Relaxed structures from a DFT study of an N vacancy near the interface of Si3N4 on the polar faces of GaN

They can include metastable forms and reference structures, such as a clean host or a free molecule. Learned potentials proposed many of the starting structures, and made any amorphous part.

A periodic cell (Ga75H21N146Si50), relaxed in r2SCAN:
292
Lattice="11.4786 0 0 -0.4415 11.4701 0 -0.2932 -0.2245 23.9293" pbc="T T T"
H 7.215 10.286 0.051
N 10.155 1.213 0.464
N 0.025 6.604 0.528
N 9.172 4.388 0.697
N 6.097 4.952 0.748
N 6.993 1.948 0.794
N 3.849 2.671 0.809
N 0.754 3.544 0.84
N 2.157 8.84 0.846
N 10.528 9.619 0.788
N 4.281 11.095 0.813
N 1.675 0.415 0.862
N 3.049 5.753 0.854
N 8.287 7.338 0.928
N 5.25 8.066 0.914
N 7.402 10.393 1.036
Ga 8.734 2.482 1.263
Ga 1.776 7.014 1.349
Ga 10.122 7.819 1.337
Ga 9.222 10.954 1.326
Ga 0.394 1.661 1.373
Ga 5.685 3.145 1.409
Ga 2.585 4.057 1.441
Ga 10.947 4.86 1.418
Ga 7.822 5.545 1.446
Ga 4.735 6.252 1.414
Ga 0.833 10.161 1.393
Ga 6.509 0.263 1.458
Ga 3.356 0.885 1.484
Ga 3.9 9.327 1.512
Ga 6.986 8.598 1.571
N 0.344 1.733 3.347
N 8.785 2.496 3.276
N 10.958 4.824 3.338
N 1.683 7.079 3.344
N 10.096 7.837 3.305
N 9.21 10.93 3.305
N 6.521 0.193 3.411
N 3.46 0.943 3.424
N 5.643 3.25 3.366
N 2.564 3.989 3.392
N 7.859 5.54 3.37
N 4.803 6.309 3.384
N 3.899 9.359 3.429
N 0.803 10.114 3.37
N 6.991 8.605 3.474
Ga 1.667 0.441 3.997
Ga 10.08 1.229 3.998
Ga 7.002 1.99 3.966
Ga 3.89 2.73 4.034
Ga 0.796 3.503 3.994
Ga 9.2 4.263 3.977
Ga 6.09 5.022 4.017
Ga 3.012 5.796 3.974
Ga -0.06 6.596 4.01
Ga 8.342 7.326 4.011
Ga 2.109 8.851 4.022
Ga 10.519 9.636 3.977
Ga 7.445 10.422 4.011
Ga 5.218 8.075 4.062
Ga 4.333 11.152 4.066
N 6.997 1.989 5.936
N 9.204 4.276 5.93
N 3.01 5.804 5.943
N 10.517 9.647 5.938
N 1.676 0.457 5.969
N 10.082 1.225 5.961
N 3.891 2.745 5.982
N 0.799 3.511 5.951
N 6.104 5.033 5.96
N -0.077 6.584 5.959
N 8.334 7.344 5.954
N 5.216 8.096 5.996
N 2.118 8.876 5.972
N 7.443 10.416 5.963
N 4.332 11.162 6.008
Ga 6.549 0.211 6.603
Ga 3.434 0.967 6.626
Ga 0.369 1.734 6.625
Ga 8.753 2.496 6.587
Ga 5.663 3.246 6.594
Ga 2.565 4.026 6.598
Ga 10.969 4.791 6.586
Ga 7.874 5.555 6.56
Ga 4.772 6.301 6.596
Ga 1.7 7.086 6.59
Ga 10.092 7.878 6.6
Ga 6.995 8.626 6.574
Ga 3.882 9.373 6.613
Ga 0.797 10.151 6.624
Ga 9.206 10.912 6.612
N 8.748 2.508 8.541
N 5.657 3.247 8.545
N 10.981 4.801 8.539
N 7.87 5.577 8.496
N 4.778 6.3 8.544
N 1.705 7.099 8.532
N 6.989 8.638 8.518
N 6.537 0.204 8.564
N 3.434 0.976 8.582
N 0.379 1.736 8.599
N 2.565 4.028 8.556
N 10.098 7.914 8.55
N 3.88 9.369 8.553
N 0.806 10.158 8.597
N 9.206 10.918 8.573
Ga 9.193 4.314 9.126
Ga -0.065 6.612 9.138
Ga 8.324 7.365 9.121
Ga 5.226 8.098 9.134
Ga 10.076 1.237 9.195
Ga 6.982 1.989 9.19
Ga 3.886 2.761 9.213
Ga 0.819 3.524 9.237
Ga 6.12 5.029 9.151
Ga 3.001 5.812 9.189
Ga 2.123 8.869 9.224
Ga 7.434 10.408 9.187
Ga 4.309 11.152 9.179
Ga 1.696 0.451 9.288
Ga 10.536 9.688 9.286
N 9.184 4.364 11.049
N 8.335 7.396 11.037
N 10.052 1.259 11.136
N 6.134 5.006 11.1
N 2.995 5.822 11.131
N -0.07 6.654 11.058
N 5.24 8.077 11.069
N 4.27 11.112 11.118
N 6.982 1.977 11.159
N 3.884 2.775 11.169
N 0.811 3.543 11.233
N 2.136 8.849 11.183
N 7.422 10.414 11.155
N 1.71 0.443 11.276
N 10.546 9.758 11.322
Ga 10.947 4.886 11.65
Ga 6.47 0.17 11.722
Ga 8.764 2.586 11.69
Ga 7.858 5.647 11.721
Ga 4.789 6.284 11.674
Ga 10.081 7.914 11.738
Ga 6.993 8.61 11.704
Ga 5.658 3.241 11.766
Ga 1.667 7.066 11.815
Ga 3.921 9.301 11.755
Ga 3.484 0.984 11.862
Ga 0.339 1.728 11.852
Ga 2.586 4.073 11.902
Ga 9.118 11.015 11.868
Ga 0.921 10.117 12.02
H 3.789 1.15 13.446
H 0.191 1.541 13.389
N 8.945 2.979 13.538
N 6.097 0.003 13.557
N 10.78 5.224 13.581
N 8.069 5.81 13.642
N 5.008 6.155 13.561
N 9.988 7.845 13.639
N 6.984 8.331 13.6
N 1.395 7.133 13.737
N 4.049 8.706 13.75
N 2.92 4.321 13.772
N 9.017 0.004 13.935
N 5.564 3.179 13.855
H -0.028 4.557 13.997
N 1.562 9.814 13.974
H 6.534 3.44 14.074
Si 9.138 4.6 14.078
H 4.239 9.646 14.132
Si 8.392 7.456 14.169
Si 5.495 7.65 14.189
Si 4.522 4.716 14.3
Si -0.226 6.856 14.264
H 0.439 2.683 14.426
Si 2.376 8.333 14.494
H 9.318 10.981 14.482
Si 5.593 1.356 14.556
Si 6.951 11.195 14.638
Si 8.839 1.731 14.685
N 0.545 3.413 15.136
Si 2.163 3.934 15.25
N 7.257 1.411 15.254
Si 0.897 10.596 15.271
N 1.525 0.811 15.481
N 9.196 4.344 15.743
N 10.674 10.656 15.692
N 3.375 2.77 15.806
N 4.668 0.522 15.919
N 10.096 1.844 15.881
N 5.698 7.686 15.897
N 8.46 7.907 15.882
N 4.65 4.936 16.012
N -0.391 6.805 16.012
N 6.589 10.248 15.994
Si 3.026 1.203 16.234
Si 10.602 3.464 16.156
N 2.778 8 16.182
Si -0.1 0.823 16.262
H 9.047 5.133 16.358
N 1.931 5.235 16.425
Si 7.021 8.64 16.474
H 6.639 2.312 16.8
Si 4.59 3.436 16.844
Si 9.819 7.626 16.902
Si 4.366 7.93 16.886
N 1.287 10.03 16.92
Si 5.22 10.901 16.959
Si 3.431 5.417 17.2
Si 0.48 5.755 17.156
Si -0.362 10.232 17.322
N 5.943 2.663 17.476
N 4.215 9.579 17.459
N 11.069 4.191 17.602
Si 2.503 9.158 17.635
H 6.863 6.056 17.794
N 2.6 1.335 17.877
N -0.129 0.372 17.997
N 10.298 8.949 17.955
N 9.443 6.462 18.087
N 4.083 6.693 18.11
N 3.599 3.982 18.164
N 7.001 8.833 18.183
N 6.66 0.21 18.299
H 2.034 0.608 18.288
N 0.614 6.749 18.579
Si 7.967 6.041 18.768
Si 6.031 1.721 18.911
Si 2.838 2.664 18.888
Si 10.077 3.896 19.036
Si 7.286 10.427 18.975
N 9.643 2.229 19.149
Si 10.376 0.7 19.412
N 8.424 4.512 19.378
Si 10.598 6.504 19.403
N 2.122 8.796 19.369
N 8.959 10.721 19.487
H 8.735 2.232 19.613
Si 10.1 9.314 19.659
N 4.276 2.03 19.776
Si 4.279 6.221 19.827
Si 6.474 8.153 19.758
Si 1.61 7.234 19.94
N 1.598 2.992 20.049
N 4.171 10.727 19.983
N 11.019 4.936 20.055
N 5.439 4.861 20.169
N 7.481 6.853 20.23
N 6.615 2.569 20.302
N 2.581 5.821 20.259
N 9.884 7.773 20.33
N 4.886 7.803 20.362
N 6.697 9.718 20.386
N 2.201 0.311 20.508
Si 7.155 4.215 20.46
Si 1.22 4.618 20.619
N -0.003 9.887 20.579
Si 1.785 10.031 20.626
Si 3.904 0.544 20.666
Si 5.025 3.27 20.726
Si 4.511 9.431 21.006
N 11.013 0.928 21.145
Si 1.186 1.542 21.081
H -0.354 10.688 21.116
N 0.691 7.305 21.531
Si 8.685 7.348 21.482
H 0.19 8.195 21.515
N 2.938 9.61 21.994
Si 7.195 10.009 21.978
N 8.347 0.218 22.206
N 7.342 4.359 22.204
N 4.516 3.514 22.337
N 0.8 4.777 22.32
N 9.557 5.98 22.34
N 4.13 0.854 22.372
N 8.163 8.664 22.394
Si 9.8 1.214 22.522
N 10.102 3.002 22.532
H 5.343 6.056 22.548
N 5.444 9.959 22.485
H 7.579 0.756 22.632
N 1.677 2.229 22.581
Si -0.155 6.187 22.629
Si 8.965 4.377 22.856
Si 5.733 4.689 22.933
Si 3.436 2.287 23.021
Si 0.382 3.308 23.047
Si 3.975 10.731 22.997
H 10.169 9.384 23.696
H 7.935 7.315 23.849
H 4.997 7.933 23.826
H 1.97 8.667 23.752

A periodic cell (Ga150H42N291Si100, charge +3), relaxed in HSE06:
583
Lattice="11.0371 11.4701 0 -11.9201 11.4701 0 -0.2932 -0.2245 23.9293" pbc="T T T"
H -4.239 10.302 0.017
H 7.375 10.346 0.067
N -1.742 12.677 0.439
N 9.717 12.675 0.481
N -0.407 18.074 0.525
N -0.01 6.583 0.604
N -2.315 4.38 0.704
N -2.735 15.853 0.682
N 5.664 16.411 0.744
N 0.745 3.553 0.845
N 2.19 8.864 0.842
N -0.929 9.615 0.802
N -7.17 11.075 0.771
N -4.925 13.426 0.809
N 6.56 13.384 0.79
N -8.08 14.173 0.844
N 3.428 14.155 0.801
N 0.33 15.019 0.839
N -5.794 16.442 0.754
N 1.73 20.31 0.834
N -1.368 21.086 0.803
N 3.048 5.772 0.873
N -3.181 7.339 0.931
N -6.212 8.061 0.894
N 5.276 8.08 0.922
N 4.388 11.167 0.92
N -10.232 11.885 0.869
N 1.273 11.894 0.877
N 2.619 17.227 0.856
N -3.606 18.81 0.935
N -4.056 10.39 1.004
N 7.457 10.391 1.067
Ga -2.242 10.956 1.32
Ga -3.181 13.954 1.253
Ga 8.309 13.95 1.276
Ga 0.418 1.668 1.381
Ga 4.748 6.253 1.418
Ga 1.779 7.031 1.371
Ga -1.358 7.829 1.386
Ga 0.854 10.171 1.405
Ga 9.276 10.948 1.381
Ga -5.388 11.732 1.446
Ga -0.032 13.134 1.368
Ga -6.227 14.632 1.412
Ga 5.264 14.611 1.421
Ga -0.968 16.328 1.415
Ga 4.303 17.722 1.42
Ga 1.343 18.482 1.357
Ga -1.776 19.289 1.356
Ga 0.413 21.634 1.407
Ga 2.578 4.076 1.466
Ga -0.54 4.846 1.456
Ga -3.653 5.548 1.457
Ga -7.559 9.326 1.492
Ga 3.931 9.332 1.513
Ga -8.541 12.357 1.461
Ga 2.925 12.396 1.528
Ga 2.149 15.542 1.455
Ga -4.074 17.015 1.453
Ga -4.484 8.606 1.56
Ga 7.017 8.594 1.585
Ga 6.199 11.744 1.618
N -1.377 7.84 3.333
N -2.257 10.931 3.296
N 9.237 10.928 3.342
N -0.083 13.205 3.339
N -3.121 13.968 3.265
N 8.352 13.963 3.282
N -0.95 16.294 3.333
N 1.253 18.548 3.343
N -1.808 19.307 3.317
N 0.356 1.735 3.351
N 2.567 3.997 3.408
N -0.516 4.82 3.365
N -3.61 5.539 3.376
N 4.815 6.314 3.387
N 1.692 7.088 3.357
N -7.568 9.356 3.408
N 3.919 9.369 3.428
N 0.819 10.119 3.377
N -5.387 11.66 3.396
N -8.444 12.411 3.407
N 3.041 12.421 3.448
N -6.266 14.727 3.368
N 5.223 14.713 3.37
N 2.138 15.459 3.395
N -4.043 17.012 3.374
N 4.373 17.776 3.381
N 0.379 21.582 3.374
N -4.478 8.605 3.461
N 7.012 8.607 3.486
N 6.125 11.664 3.505
Ga 0.806 3.5 4.011
Ga -2.272 4.262 3.994
Ga 3.025 5.801 3.982
Ga -0.051 6.595 4.025
Ga -3.135 7.328 4.02
Ga 2.126 8.857 4.03
Ga -0.949 9.644 3.983
Ga -4.025 10.423 4
Ga -10.234 11.911 3.994
Ga 1.235 11.917 4.003
Ga -1.83 12.703 3.987
Ga 9.658 12.702 4.018
Ga -4.907 13.46 3.952
Ga 6.584 13.479 4.021
Ga -8.017 14.198 4.026
Ga 0.364 14.975 3.993
Ga -2.708 15.731 3.979
Ga -5.815 16.494 4.019
Ga 5.657 16.495 4.022
Ga 2.58 17.269 3.98
Ga -0.489 18.061 4.017
Ga -3.56 18.789 4.025
Ga 1.685 20.319 4.022
Ga -1.373 21.099 4.001
Ga -6.252 8.077 4.054
Ga 5.236 8.076 4.069
Ga 7.488 10.401 4.066
Ga -7.133 11.15 4.053
Ga 4.348 11.151 4.092
Ga 3.466 14.211 4.05
N -2.265 4.271 5.942
N -0.95 9.647 5.942
N -4.027 10.413 5.949
N -1.828 12.696 5.948
N -4.912 13.455 5.923
N 0.368 14.983 5.947
N -2.704 15.745 5.93
N 2.577 17.274 5.943
N -1.386 1.223 5.976
N 0.809 3.506 5.964
N 3.024 5.802 5.95
N -0.064 6.581 5.972
N -3.139 7.34 5.958
N -6.256 8.092 5.985
N 5.231 8.094 6.003
N -9.35 8.87 5.969
N 2.136 8.873 5.98
N 7.464 10.407 6.001
N -7.136 11.155 5.994
N 4.347 11.159 6.026
N -10.234 11.923 5.965
N 1.247 11.93 5.968
N 6.569 13.465 5.969
N -8.017 14.209 5.976
N 3.464 14.22 5.99
N -5.802 16.501 5.96
N 5.669 16.5 5.96
N -0.507 18.051 5.962
N -3.573 18.809 5.965
N -1.389 21.112 5.954
Ga 0.384 1.726 6.633
Ga -2.708 2.494 6.61
Ga 2.58 4.017 6.593
Ga -0.498 4.786 6.591
Ga -3.599 5.55 6.558
Ga 4.789 6.294 6.594
Ga 1.715 7.081 6.589
Ga -1.379 7.876 6.593
Ga -4.482 8.627 6.562
Ga 7.011 8.614 6.593
Ga -7.588 9.369 6.607
Ga 3.9 9.367 6.622
Ga -10.666 10.146 6.628
Ga 0.811 10.153 6.61
Ga -2.269 10.918 6.593
Ga 9.228 10.908 6.635
Ga -5.363 11.679 6.588
Ga 6.127 11.678 6.617
Ga -8.474 12.43 6.614
Ga 3.005 12.442 6.622
Ga -0.067 13.208 6.614
Ga -3.159 13.965 6.578
Ga -6.244 14.711 6.584
Ga 5.23 14.721 6.611
Ga 2.13 15.499 6.6
Ga -0.942 16.26 6.588
Ga -4.034 17.019 6.567
Ga 4.337 17.77 6.595
Ga 1.267 18.555 6.594
Ga -1.815 19.342 6.612
N -0.486 4.796 8.55
N -3.604 5.564 8.492
N -6.695 6.294 8.543
N 4.794 6.288 8.545
N 1.721 7.088 8.544
N -4.492 8.636 8.504
N 6.999 8.628 8.535
N -7.597 9.36 8.546
N -5.377 11.668 8.549
N -3.164 13.976 8.531
N -6.25 14.71 8.537
N -0.935 16.27 8.542
N -4.042 17.041 8.506
N 1.267 18.565 8.536
N 0.387 1.728 8.606
N -2.719 2.503 8.558
N 2.579 4.015 8.554
N -1.375 7.906 8.552
N 3.898 9.361 8.57
N -10.667 10.151 8.599
N 0.823 10.158 8.587
N -2.274 10.925 8.551
N 9.215 10.914 8.593
N 6.111 11.672 8.574
N -8.478 12.433 8.568
N 3.007 12.45 8.574
N -0.059 13.21 8.586
N 5.224 14.713 8.558
N 2.129 15.497 8.556
N -1.815 19.378 8.562
Ga -2.277 4.31 9.124
Ga -0.056 6.603 9.119
Ga -3.169 7.356 9.087
Ga -6.255 8.093 9.124
Ga 5.245 8.075 9.136
Ga -2.718 15.776 9.127
Ga -0.5 18.078 9.147
Ga -3.583 18.825 9.132
Ga -1.393 1.232 9.21
Ga 0.835 3.511 9.234
Ga -5.354 5.027 9.152
Ga 3.028 5.788 9.171
Ga -9.352 8.864 9.227
Ga 2.133 8.864 9.192
Ga -0.942 9.702 9.23
Ga -4.042 10.404 9.168
Ga 7.444 10.4 9.195
Ga -7.162 11.142 9.165
Ga 4.324 11.161 9.161
Ga -1.84 12.711 9.181
Ga -4.926 13.449 9.176
Ga 6.551 13.456 9.199
Ga -8.016 14.211 9.194
Ga 3.45 14.236 9.211
Ga 0.382 14.998 9.231
Ga -5.787 16.484 9.156
Ga 2.562 17.281 9.191
Ga -10.212 11.911 9.284
Ga 1.264 11.937 9.252
Ga -1.374 21.15 9.297
N -2.278 4.364 11.048
N -3.168 7.381 11.001
N -5.338 4.997 11.103
N 3.022 5.787 11.133
N -0.053 6.656 11.073
N 5.249 8.043 11.082
N -6.245 8.065 11.062
N -4.05 10.4 11.139
N -7.2 11.093 11.103
N 4.279 11.118 11.102
N -1.86 12.729 11.124
N -4.923 13.427 11.144
N -8.012 14.213 11.145
N -2.73 15.82 11.055
N -5.78 16.455 11.114
N 2.553 17.289 11.135
N -0.512 18.117 11.07
N -3.581 18.853 11.051
N -1.427 1.258 11.151
N 0.832 3.534 11.235
N -9.346 8.843 11.19
N 2.143 8.834 11.195
N 7.418 10.4 11.164
N 1.28 11.931 11.236
N 6.544 13.442 11.173
N 3.445 14.247 11.169
N 0.373 15.015 11.227
N -0.934 9.774 11.256
N -10.201 11.902 11.269
N -1.376 21.22 11.333
Ga -0.516 4.862 11.636
Ga -1.436 7.94 11.605
Ga -2.711 2.593 11.698
Ga -3.613 5.632 11.713
Ga 4.81 6.246 11.71
Ga -6.689 6.273 11.669
Ga 1.711 7.03 11.697
Ga -4.501 8.603 11.681
Ga 7.005 8.595 11.711
Ga -7.561 9.291 11.745
Ga 3.952 9.31 11.664
Ga -5.446 11.626 11.704
Ga 6.037 11.637 11.726
Ga -3.153 14.045 11.693
Ga -0.972 16.352 11.655
Ga -4.05 17.099 11.723
Ga -2.367 11.023 11.839
Ga -8.423 12.429 11.845
Ga 3.05 12.46 11.84
Ga -0.1 13.207 11.832
Ga -6.247 14.676 11.757
Ga 5.217 14.708 11.763
Ga 1.222 18.533 11.826
Ga -1.837 19.377 11.754
Ga 0.35 1.711 11.85
Ga 2.625 4.018 11.889
Ga 0.894 10.155 11.899
Ga 9.117 11.007 11.867
Ga 2.141 15.543 11.9
Ga -10.562 10.113 12.024
H 0.213 1.509 13.39
H -8.111 12.598 13.442
H 3.357 12.616 13.444
H -0.222 12.993 13.376
N -2.566 3.016 13.548
N -1.564 7.942 13.502
N -5.819 11.443 13.537
N -2.996 14.43 13.55
N -0.677 5.286 13.558
N -3.384 5.813 13.634
N -6.472 6.133 13.557
N 4.976 6.111 13.622
N -4.526 8.312 13.582
N 6.976 8.301 13.615
N 5.62 11.439 13.563
N -1.148 16.678 13.592
N -3.861 17.257 13.648
N 3.013 4.217 13.749
N -7.448 8.695 13.749
N 4.105 8.759 13.717
N -1.947 19.296 13.658
N -6.317 14.576 13.836
N 2.463 15.784 13.78
N 0.936 18.608 13.753
N 1.445 7.144 13.895
N 1.539 9.907 13.883
N -2.903 11.474 13.919
N 8.54 11.458 13.918
N 5.102 14.63 13.861
H 4.404 9.715 13.996
N -9.952 9.824 13.99
H -0.481 16.015 14.008
Si -2.309 4.62 14.103
H -0.01 4.646 14.051
Si -0.356 6.961 14.085
Si -3.116 7.46 14.112
H -7.243 9.632 14.126
H -5.341 14.793 14.063
H 6.072 14.882 14.079
Si -2.788 16.051 14.084
Si -6.01 7.632 14.181
Si 5.503 7.608 14.187
Si -3.535 18.893 14.181
Si 2.456 8.554 14.319
Si -7.311 16.068 14.346
Si 4.063 16.172 14.298
Si -0.682 18.311 14.279
H 0.424 2.691 14.387
H -0.002 14.147 14.444
H -2.166 10.978 14.458
H 9.289 10.992 14.48
Si 5.122 12.815 14.54
Si 1.914 19.822 14.491
Si -4.524 11.166 14.61
Si 6.928 11.191 14.64
Si -6.349 12.768 14.555
Si 8.391 13.194 14.65
Si -3.109 13.187 14.702
N 0.563 3.446 15.062
Si 2.21 3.812 15.182
Si 0.885 10.636 15.23
N 6.794 12.87 15.231
N 0.099 14.874 15.155
Si -10.638 10.598 15.287
N -4.684 12.826 15.27
Si 1.714 15.407 15.262
N -10.443 12.274 15.539
N 1.061 12.301 15.5
Si 1.475 6.704 15.706
N -0.801 10.641 15.681
N -2.732 15.793 15.748
N -1.295 22.119 15.72
N -1.381 1.831 15.772
N -2.11 4.432 15.757
N -0.2 7.095 15.825
N -2.944 7.866 15.829
N -8.544 14.159 15.837
N 2.928 14.234 15.81
N -5.772 7.647 15.895
N 5.655 7.668 15.896
N -4.866 10.162 15.927
N -7.273 11.9 15.9
N 4.192 11.976 15.918
N -1.842 13.303 15.902
N -3.497 19.335 15.901
N 6.547 10.234 16.001
N 4.191 16.4 16.012
N -0.859 18.247 16.03
N 2.678 7.935 16.081
N -7.105 16.2 16.085
Si -0.801 3.422 16.196
N 2.118 5.272 16.2
N -8.684 8.04 16.178
Si -1.324 14.928 16.163
Si -0.16 0.825 16.316
Si -0.565 12.281 16.27
Si -8.926 12.604 16.288
Si 2.567 12.676 16.251
H -2.261 5.182 16.41
Si -4.41 8.575 16.419
H -2.892 16.575 16.368
Si 6.996 8.623 16.47
N 1.484 16.695 16.457
H 6.19 13.737 16.729
Si -1.543 7.622 16.822
N 1.329 10.024 16.841
Si 4.154 14.898 16.825
Si -7.1 7.929 16.889
Si 4.356 7.874 16.912
N -10.234 10.023 16.932
Si -6.197 10.848 16.915
Si 5.167 10.878 16.939
Si -2.139 19.043 16.926
Si -7.364 14.724 16.975
Si 3.531 5.3 17.149
H -5.488 13.479 17.089
Si 2.989 16.869 17.215
Si 0.018 17.208 17.172
Si -0.308 10.206 17.292
Si -0.859 21.678 17.336
N 4.128 9.516 17.395
N 5.522 14.122 17.419
N -7.231 9.565 17.523
Si -8.981 9.164 17.598
N -0.866 15.655 17.615
N -0.366 3.554 17.735
H -4.547 5.974 17.696
Si 2.44 9.113 17.661
N -6.227 13.761 17.739
H -5.095 17.488 17.832
N -1.019 8.851 17.931
N -9.354 12.789 17.932
N 2.149 12.784 17.901
N -0.241 0.326 18.041
N -1.941 6.431 17.976
N -0.541 11.787 17.991
N -1.669 20.379 17.962
N 4.054 6.628 18.057
N -4.353 8.73 18.137
N -2.514 17.875 18.117
N 3.638 18.162 18.1
N 3.47 3.96 18.169
N 6.943 8.823 18.181
N -5.067 11.553 18.18
H 1.408 12.171 18.215
N 3.197 15.428 18.178
H -9.927 12.06 18.326
N 6.088 11.635 18.353
H -3.113 13.556 18.58
N 0.149 18.206 18.599
Si -3.455 6.023 18.677
Si -3.991 17.428 18.806
Si -4.08 10.336 18.867
Si 5.614 13.239 18.874
Si 2.415 14.119 18.895
Si -9.262 14.157 18.944
Si -1.355 3.711 19.02
Si 7.213 10.398 18.985
N -2.253 13.637 19.115
Si -1.855 15.326 19.054
N 1.929 8.565 19.193
Si -6.03 12.696 19.169
N -9.362 8.831 19.336
N -1.985 2.149 19.411
N -2.925 4.588 19.445
Si -1.082 6.425 19.444
Si -1.521 12.125 19.425
N -3.546 15.868 19.359
Si -1.342 17.936 19.413
N -2.449 10.625 19.451
N 8.881 10.65 19.544
Si 9.855 12.114 19.486
Si -1.283 9.28 19.604
Si -4.969 8.117 19.694
Si 6.469 8.111 19.747
Si -1.87 20.736 19.656
N -0.281 5.07 19.835
Si 4.277 6.139 19.791
N 3.879 13.458 19.78
Si 3.835 17.768 19.817
Si 1.157 18.729 19.929
N -6.947 11.339 19.952
N -8.036 13.687 20.045
N 1.388 3.035 20.072
N 3.774 10.519 20.071
H 8.271 13.643 20.059
N 1.19 14.477 20.059
N -6.491 16.276 20.135
N -0.914 16.369 20.069
N -3.96 6.823 20.17
N 6.188 14.134 20.235
N 4.998 16.394 20.174
N -4.436 18.31 20.234
N 4.888 7.721 20.303
N -1.568 7.76 20.314
N -6.563 7.912 20.272
N -4.808 9.729 20.304
N 2.144 17.331 20.252
N -2.035 19.204 20.347
N 2.581 5.93 20.416
N 6.558 9.706 20.385
N 0.088 9.889 20.437
Si 1.902 10.011 20.362
N -5.484 13.873 20.39
Si -4.791 15.444 20.441
Si -4.305 4.318 20.454
N -9.797 11.768 20.515
Si 1.214 4.696 20.64
Si -9.781 10.04 20.575
N 1.743 11.791 20.569
Si 0.787 16.108 20.617
N -0.496 21.334 20.568
Si 3.414 12.009 20.679
Si 4.601 14.781 20.686
Si 2.002 7.545 20.779
Si -6.701 9.717 20.799
Si -8.153 12.152 20.789
Si -6.997 14.747 20.763
Si 4.396 9.249 21.036
H -0.242 10.65 21.03
Si 1.124 1.571 21.1
N -0.89 12.411 21.121
Si 0.742 13.038 21.084
H -0.842 22.136 21.114
N -0.49 0.854 21.224
Si -2.796 7.337 21.474
Si -3.247 18.776 21.476
N 0.256 18.797 21.536
H -0.302 19.649 21.489
N 2.734 8.885 21.601
N -8.344 9.863 21.668
N 0.592 7.357 21.809
H 0.139 8.267 21.765
Si 7.213 9.979 21.93
Si -4.216 10.063 21.91
N -3.516 11.708 22.132
N -4.149 4.374 22.201
N 7.875 11.648 22.241
N -4.556 15.735 22.172
N 0.705 4.799 22.315
N -1.955 5.97 22.339
N -3.298 8.69 22.315
N 4.091 14.966 22.31
N 0.376 16.262 22.318
N -2.364 17.439 22.343
N 8.138 8.645 22.358
N -5.944 10.124 22.388
H -4.327 12.276 22.396
N 3.716 12.317 22.376
N -7.407 15.06 22.403
N -1.401 2.986 22.535
H 5.48 6.072 22.53
N 5.365 9.924 22.467
N -7.852 12.385 22.462
Si -2.089 12.7 22.508
N -1.779 14.473 22.529
Si -1.68 1.183 22.564
N 1.662 2.266 22.587
H -6.167 6.048 22.553
N 1.253 13.715 22.583
Si -0.596 17.661 22.634
Si -0.229 6.181 22.744
H 7.136 12.179 22.715
Si -2.947 15.826 22.84
Si -2.535 4.355 22.87
Si -6.138 16.154 22.935
Si 5.288 16.158 22.933
Si -7.427 10.807 22.953
Si 2.978 13.805 23.024
Si 0.357 3.318 23.054
Si -8.5 13.844 23.058
Si -0.048 14.798 23.053
Si 4.413 11.063 23.215
H 1.971 8.655 23.748
H -1.279 9.371 23.713
H 1.49 20.097 23.743
H -1.725 20.865 23.715
H -6.47 7.895 23.806
H 5.027 7.922 23.836
H -3.518 7.282 23.852
H -3.959 18.766 23.858
